Relaxed structures: monolayer MoSSe (Se side down) on Sn(101)

The learned potential PET-MAD placed the sheet on the contact. DFT then relaxed the sheet and the contact's outer planes.

The sheet on a slab of the contact (Mo4S4Se4Sn16), relaxed in r2SCAN+rVV10:
28
Lattice="0 5.6061 0 -6.4733 0 0 0 0 30.135" pbc="T T F"
Sn -4.767 2.8 7.288
Sn -1.53 5.603 7.288
Sn -1.163 2.8 8.087
Sn -4.399 5.603 8.087
Sn -3.3 2.801 10.05
Sn -0.064 5.604 10.05
Sn -6.17 2.801 10.9
Sn -2.933 5.604 10.9
Sn -1.834 2.802 12.985
Sn -5.07 5.605 12.985
Sn -4.703 2.802 13.837
Sn -1.466 5.605 13.837
Sn -0.563 2.791 15.755
Sn -3.79 5.601 15.753
Sn -3.372 2.79 16.649
Sn -0.134 5.601 16.638
Se -5.88 1.394 19.703
Se -2.648 1.393 19.703
Se -4.279 4.198 19.705
Se -1.038 4.195 19.706
Mo -4.264 2.329 21.4
Mo -1.03 2.324 21.399
Mo -5.894 5.132 21.401
Mo -2.655 5.127 21.4
S -5.885 1.394 22.923
S -2.648 1.39 22.922
S -4.274 4.197 22.924
S -1.038 4.193 22.923

The sheet on a slab of the contact (Mo4S4Se4Sn20), relaxed in r2SCAN+rVV10:
32
Lattice="0 5.6061 0 -6.4733 0 0 0 0 33.0392" pbc="T T F"
Sn -6.233 2.799 7.137
Sn -2.997 5.602 7.137
Sn -2.629 2.799 7.984
Sn -5.866 5.602 7.984
Sn -4.767 2.8 9.965
Sn -1.53 5.603 9.965
Sn -1.163 2.8 10.835
Sn -4.399 5.603 10.835
Sn -3.3 2.801 12.899
Sn -0.064 5.604 12.899
Sn -6.17 2.801 13.721
Sn -2.933 5.604 13.721
Sn -1.834 2.802 15.758
Sn -5.07 5.605 15.758
Sn -4.703 2.802 16.687
Sn -1.466 5.605 16.687
Sn -0.599 2.793 18.588
Sn -3.831 5.595 18.588
Sn -3.438 2.789 19.516
Sn -0.199 5.601 19.514
Se -5.9 1.359 22.703
Se -2.666 1.353 22.704
Se -4.293 4.162 22.706
Se -1.055 4.154 22.706
Mo -4.284 2.292 24.399
Mo -1.048 2.287 24.401
Mo -5.909 5.094 24.4
Mo -2.671 5.091 24.401
S -5.902 1.356 25.923
S -2.668 1.354 25.923
S -4.29 4.16 25.923
S -1.053 4.156 25.923
